Relaxed structures from a DFT study of HCN adsorbed on Mo/N-terminated β-Mo2N(001)

They can include metastable forms and reference structures, such as a clean host or a free molecule. Learned potentials proposed many of the starting structures, and made any amorphous part.

A slab (CHMo72N37), relaxed in rev-vdW-DF2 with the first 72 atoms held:
111
Lattice="12.0037 0 0 -3.0009 9.0027 0 0 0 25" pbc="T T F"
Mo 1.511 1.5 6
Mo 7.512 1.5 6
Mo -1.49 4.501 6
Mo 4.511 4.501 6
Mo 1.51 7.502 6
Mo 7.512 7.502 6
N 0.01 0 6.094
N 6.012 0 6.094
N 3.011 3.001 6.094
N 9.013 3.001 6.094
N 0.01 6.002 6.094
N 6.012 6.002 6.094
Mo 4.511 1.5 6.188
Mo 10.513 1.5 6.188
Mo 1.511 4.501 6.188
Mo 7.512 4.501 6.188
Mo -1.49 7.502 6.188
Mo 4.511 7.502 6.188
Mo 3.011 0 7.997
Mo 9.013 0 7.997
Mo 0.01 3.001 7.997
Mo 6.012 3.001 7.997
Mo 3.011 6.002 7.997
Mo 9.013 6.002 7.997
N 1.511 1.5 8.091
N 7.512 1.5 8.091
N -1.49 4.501 8.091
N 4.511 4.501 8.091
N 1.51 7.502 8.091
N 7.512 7.502 8.091
Mo 0.01 0 8.185
Mo 6.012 0 8.185
Mo 3.011 3.001 8.185
Mo 9.013 3.001 8.185
Mo 0.01 6.002 8.185
Mo 6.012 6.002 8.185
Mo 4.511 1.5 9.993
Mo 10.513 1.5 9.993
Mo 1.511 4.501 9.993
Mo 7.512 4.501 9.993
Mo -1.49 7.502 9.993
Mo 4.511 7.502 9.993
N 3.011 0 10.088
N 9.013 0 10.088
N 0.01 3.001 10.088
N 6.012 3.001 10.088
N 3.011 6.002 10.088
N 9.013 6.002 10.088
Mo 1.511 1.5 10.182
Mo 7.512 1.5 10.182
Mo -1.49 4.501 10.182
Mo 4.511 4.501 10.182
Mo 1.51 7.502 10.182
Mo 7.512 7.502 10.182
Mo 0.01 0 11.99
Mo 6.012 0 11.99
Mo 3.011 3.001 11.99
Mo 9.013 3.001 11.99
Mo 0.01 6.002 11.99
Mo 6.012 6.002 11.99
N 4.511 1.5 12.084
N 10.513 1.5 12.084
N 1.511 4.501 12.084
N 7.512 4.501 12.084
N -1.49 7.502 12.084
N 4.511 7.502 12.084
Mo 3.011 0 12.178
Mo 9.013 0 12.178
Mo 0.01 3.001 12.178
Mo 6.012 3.001 12.178
Mo 3.011 6.002 12.178
Mo 9.013 6.002 12.178
N 6.01 5.994 14.05
N 0 0.01 14.056
N 3.019 2.986 14.064
N 9.021 3.007 14.052
Mo -1.487 4.514 14.144
Mo 4.524 4.48 14.146
N 0.009 6.011 14.055
Mo 7.497 7.516 14.147
N 3.03 8.991 14.053
Mo 1.526 1.504 14.178
Mo 4.521 1.471 14.25
Mo 7.53 1.489 14.151
Mo 10.46 1.456 14.243
Mo 1.52 4.506 14.227
Mo 1.49 7.489 14.169
Mo 4.579 7.553 14.233
Mo 7.519 4.502 14.264
Mo -1.493 7.525 14.25
Mo 0.016 0.001 16.049
Mo 9.014 -0.001 15.994
Mo 6.023 2.979 15.984
Mo 8.989 2.969 16.048
Mo 6.034 6.01 16.045
Mo 8.998 6.026 15.98
Mo 0.007 8.989 16.005
Mo 3.003 8.998 16.047
Mo 2.96 3.026 16.089
Mo 0.059 3.11 16.107
Mo 0.078 5.927 16.12
Mo 2.962 5.903 16.061
N 1.505 1.476 16.334
N 7.512 1.464 16.342
N 4.61 4.472 16.285
N 10.397 4.524 16.258
N 1.515 7.522 16.322
N 7.503 7.532 16.338
N 0.743 4.514 17.448
C 2.121 4.554 17.48
H 2.643 4.261 18.419

A slab (CHMo72N37), relaxed in rev-vdW-DF2 with the first 72 atoms held:
111
Lattice="12.0037 0 0 -3.0009 9.0027 0 0 0 25" pbc="T T F"
Mo 1.511 1.5 6
Mo 7.512 1.5 6
Mo -1.49 4.501 6
Mo 4.511 4.501 6
Mo 1.51 7.502 6
Mo 7.512 7.502 6
N 0.01 0 6.094
N 6.012 0 6.094
N 3.011 3.001 6.094
N 9.013 3.001 6.094
N 0.01 6.002 6.094
N 6.012 6.002 6.094
Mo 4.511 1.5 6.188
Mo 10.513 1.5 6.188
Mo 1.511 4.501 6.188
Mo 7.512 4.501 6.188
Mo -1.49 7.502 6.188
Mo 4.511 7.502 6.188
Mo 3.011 0 7.997
Mo 9.013 0 7.997
Mo 0.01 3.001 7.997
Mo 6.012 3.001 7.997
Mo 3.011 6.002 7.997
Mo 9.013 6.002 7.997
N 1.511 1.5 8.091
N 7.512 1.5 8.091
N -1.49 4.501 8.091
N 4.511 4.501 8.091
N 1.51 7.502 8.091
N 7.512 7.502 8.091
Mo 0.01 0 8.185
Mo 6.012 0 8.185
Mo 3.011 3.001 8.185
Mo 9.013 3.001 8.185
Mo 0.01 6.002 8.185
Mo 6.012 6.002 8.185
Mo 4.511 1.5 9.993
Mo 10.513 1.5 9.993
Mo 1.511 4.501 9.993
Mo 7.512 4.501 9.993
Mo -1.49 7.502 9.993
Mo 4.511 7.502 9.993
N 3.011 0 10.088
N 9.013 0 10.088
N 0.01 3.001 10.088
N 6.012 3.001 10.088
N 3.011 6.002 10.088
N 9.013 6.002 10.088
Mo 1.511 1.5 10.182
Mo 7.512 1.5 10.182
Mo -1.49 4.501 10.182
Mo 4.511 4.501 10.182
Mo 1.51 7.502 10.182
Mo 7.512 7.502 10.182
Mo 0.01 0 11.99
Mo 6.012 0 11.99
Mo 3.011 3.001 11.99
Mo 9.013 3.001 11.99
Mo 0.01 6.002 11.99
Mo 6.012 6.002 11.99
N 4.511 1.5 12.084
N 10.513 1.5 12.084
N 1.511 4.501 12.084
N 7.512 4.501 12.084
N -1.49 7.502 12.084
N 4.511 7.502 12.084
Mo 3.011 0 12.178
Mo 9.013 0 12.178
Mo 0.01 3.001 12.178
Mo 6.012 3.001 12.178
Mo 3.011 6.002 12.178
Mo 9.013 6.002 12.178
N 6.017 0.002 14.049
Mo 7.513 1.516 14.129
N 3.01 2.991 14.055
N 9.005 3.016 14.059
Mo 4.492 4.518 14.149
N 0.026 5.983 14.057
N 6.002 6.011 14.056
N -2.981 8.99 14.055
Mo 1.511 1.48 14.162
Mo 10.519 1.501 14.223
Mo 1.562 4.536 14.246
Mo 10.491 4.484 14.184
Mo 4.447 7.447 14.233
Mo -1.489 7.472 14.243
Mo 1.522 7.49 14.154
Mo 7.534 7.513 14.182
Mo 4.511 1.497 14.261
Mo 7.513 4.519 14.263
Mo -0.003 2.958 16.029
Mo 5.991 3.019 15.974
Mo 0.011 6.015 16.049
Mo 3.008 6.003 15.991
Mo 6.017 6.015 16.049
Mo 9.007 6.004 16.004
Mo 0.011 8.989 15.98
Mo 2.983 8.972 16.045
Mo 9.038 0.098 16.072
Mo 11.965 0.073 16.12
Mo 9.108 2.924 16.127
Mo 3.046 3.019 16.051
N 7.397 1.53 16.239
N 1.603 1.494 16.3
N -1.477 4.524 16.329
N 4.508 4.543 16.338
N 1.507 7.481 16.345
N 7.516 7.491 16.333
N 9.708 1.448 17.464
C 11.068 1.429 17.465
H -0.394 2.043 18.241

A slab (CHMo72N37), relaxed in rev-vdW-DF2 with the first 72 atoms held:
111
Lattice="12.0037 0 0 -3.0009 9.0027 0 0 0 25" pbc="T T F"
Mo 1.511 1.5 6
Mo 7.512 1.5 6
Mo -1.49 4.501 6
Mo 4.511 4.501 6
Mo 1.51 7.502 6
Mo 7.512 7.502 6
N 0.01 0 6.094
N 6.012 0 6.094
N 3.011 3.001 6.094
N 9.013 3.001 6.094
N 0.01 6.002 6.094
N 6.012 6.002 6.094
Mo 4.511 1.5 6.188
Mo 10.513 1.5 6.188
Mo 1.511 4.501 6.188
Mo 7.512 4.501 6.188
Mo -1.49 7.502 6.188
Mo 4.511 7.502 6.188
Mo 3.011 0 7.997
Mo 9.013 0 7.997
Mo 0.01 3.001 7.997
Mo 6.012 3.001 7.997
Mo 3.011 6.002 7.997
Mo 9.013 6.002 7.997
N 1.511 1.5 8.091
N 7.512 1.5 8.091
N -1.49 4.501 8.091
N 4.511 4.501 8.091
N 1.51 7.502 8.091
N 7.512 7.502 8.091
Mo 0.01 0 8.185
Mo 6.012 0 8.185
Mo 3.011 3.001 8.185
Mo 9.013 3.001 8.185
Mo 0.01 6.002 8.185
Mo 6.012 6.002 8.185
Mo 4.511 1.5 9.993
Mo 10.513 1.5 9.993
Mo 1.511 4.501 9.993
Mo 7.512 4.501 9.993
Mo -1.49 7.502 9.993
Mo 4.511 7.502 9.993
N 3.011 0 10.088
N 9.013 0 10.088
N 0.01 3.001 10.088
N 6.012 3.001 10.088
N 3.011 6.002 10.088
N 9.013 6.002 10.088
Mo 1.511 1.5 10.182
Mo 7.512 1.5 10.182
Mo -1.49 4.501 10.182
Mo 4.511 4.501 10.182
Mo 1.51 7.502 10.182
Mo 7.512 7.502 10.182
Mo 0.01 0 11.99
Mo 6.012 0 11.99
Mo 3.011 3.001 11.99
Mo 9.013 3.001 11.99
Mo 0.01 6.002 11.99
Mo 6.012 6.002 11.99
N 4.511 1.5 12.084
N 10.513 1.5 12.084
N 1.511 4.501 12.084
N 7.512 4.501 12.084
N -1.49 7.502 12.084
N 4.511 7.502 12.084
Mo 3.011 0 12.178
Mo 9.013 0 12.178
Mo 0.01 3.001 12.178
Mo 6.012 3.001 12.178
Mo 3.011 6.002 12.178
Mo 9.013 6.002 12.178
N 0.005 0.014 14.062
N 6.017 0.001 14.056
N 3.012 3.004 14.072
N 9.015 3.007 14.059
N 0.002 6.009 14.054
N 6.006 6.007 14.054
Mo 1.534 7.483 14.147
Mo 10.45 1.444 14.24
Mo 1.502 1.537 14.183
Mo 7.529 1.481 14.159
Mo -1.496 4.504 14.158
Mo 1.536 4.537 14.205
Mo 4.499 4.492 14.16
Mo 7.508 7.511 14.158
Mo 4.566 7.552 14.239
Mo 4.495 1.506 14.268
Mo 7.509 4.504 14.265
Mo -1.482 7.511 14.265
Mo 5.992 0.018 16.048
Mo 9.022 0.003 15.993
Mo 6.033 2.979 15.987
Mo 2.963 5.935 16.045
Mo 6.038 6.014 16.05
Mo 8.993 6.01 15.988
Mo 0.019 8.973 15.986
Mo 8.983 2.993 16.054
Mo 0.053 3.071 16.104
Mo 2.881 3.105 16.122
Mo 0.042 5.982 16.051
Mo 8.995 8.987 16.059
N 1.535 1.383 16.306
N 7.526 1.467 16.348
N 4.622 4.47 16.268
N 10.452 4.523 16.292
N 1.529 7.512 16.305
N 7.5 7.513 16.352
N 1.159 3.946 17.446
C 2.234 4.682 17.69
H 2.687 4.618 18.697

A slab (CHMo72N37), relaxed in rev-vdW-DF2 with the first 72 atoms held:
111
Lattice="12.0037 0 0 -3.0009 9.0027 0 0 0 25" pbc="T T F"
Mo 1.511 1.5 6
Mo 7.512 1.5 6
Mo -1.49 4.501 6
Mo 4.511 4.501 6
Mo 1.51 7.502 6
Mo 7.512 7.502 6
N 0.01 0 6.094
N 6.012 0 6.094
N 3.011 3.001 6.094
N 9.013 3.001 6.094
N 0.01 6.002 6.094
N 6.012 6.002 6.094
Mo 4.511 1.5 6.188
Mo 10.513 1.5 6.188
Mo 1.511 4.501 6.188
Mo 7.512 4.501 6.188
Mo -1.49 7.502 6.188
Mo 4.511 7.502 6.188
Mo 3.011 0 7.997
Mo 9.013 0 7.997
Mo 0.01 3.001 7.997
Mo 6.012 3.001 7.997
Mo 3.011 6.002 7.997
Mo 9.013 6.002 7.997
N 1.511 1.5 8.091
N 7.512 1.5 8.091
N -1.49 4.501 8.091
N 4.511 4.501 8.091
N 1.51 7.502 8.091
N 7.512 7.502 8.091
Mo 0.01 0 8.185
Mo 6.012 0 8.185
Mo 3.011 3.001 8.185
Mo 9.013 3.001 8.185
Mo 0.01 6.002 8.185
Mo 6.012 6.002 8.185
Mo 4.511 1.5 9.993
Mo 10.513 1.5 9.993
Mo 1.511 4.501 9.993
Mo 7.512 4.501 9.993
Mo -1.49 7.502 9.993
Mo 4.511 7.502 9.993
N 3.011 0 10.088
N 9.013 0 10.088
N 0.01 3.001 10.088
N 6.012 3.001 10.088
N 3.011 6.002 10.088
N 9.013 6.002 10.088
Mo 1.511 1.5 10.182
Mo 7.512 1.5 10.182
Mo -1.49 4.501 10.182
Mo 4.511 4.501 10.182
Mo 1.51 7.502 10.182
Mo 7.512 7.502 10.182
Mo 0.01 0 11.99
Mo 6.012 0 11.99
Mo 3.011 3.001 11.99
Mo 9.013 3.001 11.99
Mo 0.01 6.002 11.99
Mo 6.012 6.002 11.99
N 4.511 1.5 12.084
N 10.513 1.5 12.084
N 1.511 4.501 12.084
N 7.512 4.501 12.084
N -1.49 7.502 12.084
N 4.511 7.502 12.084
Mo 3.011 0 12.178
Mo 9.013 0 12.178
Mo 0.01 3.001 12.178
Mo 6.012 3.001 12.178
Mo 3.011 6.002 12.178
Mo 9.013 6.002 12.178
N 5.997 0.013 14.057
N 2.995 3.016 14.057
N 9.034 2.98 14.054
N 0.008 6.004 14.055
N 6.02 5.99 14.06
N -2.992 8.995 14.061
Mo 1.507 1.507 14.16
Mo 4.516 1.516 14.242
Mo 7.528 1.471 14.166
Mo -1.473 4.492 14.156
Mo 4.525 4.517 14.159
Mo 7.524 4.472 14.241
Mo 1.51 7.524 14.154
Mo 4.507 7.503 14.225
Mo 7.48 7.511 14.169
Mo 10.537 1.507 14.261
Mo 1.514 4.513 14.275
Mo -1.492 7.501 14.259
Mo 0.011 2.993 15.978
Mo 6.01 3.033 15.975
Mo 9.038 3.036 16.047
Mo 2.999 6.011 15.963
Mo 9.02 5.979 15.976
Mo 0.012 8.998 15.98
Mo 0.058 0.035 16.057
Mo 3.029 2.963 16.05
Mo -0.013 6.01 16.051
Mo 5.931 6.107 16.135
Mo 5.906 8.915 16.091
Mo 3.094 8.967 16.114
N 1.532 1.522 16.349
N 7.517 1.612 16.28
N -1.458 4.497 16.346
N 4.493 4.495 16.298
N 1.492 7.515 16.291
N 7.641 7.511 16.27
N 5.201 7.234 17.56
C 4.36 8.207 17.772
H 4.3 8.625 18.797
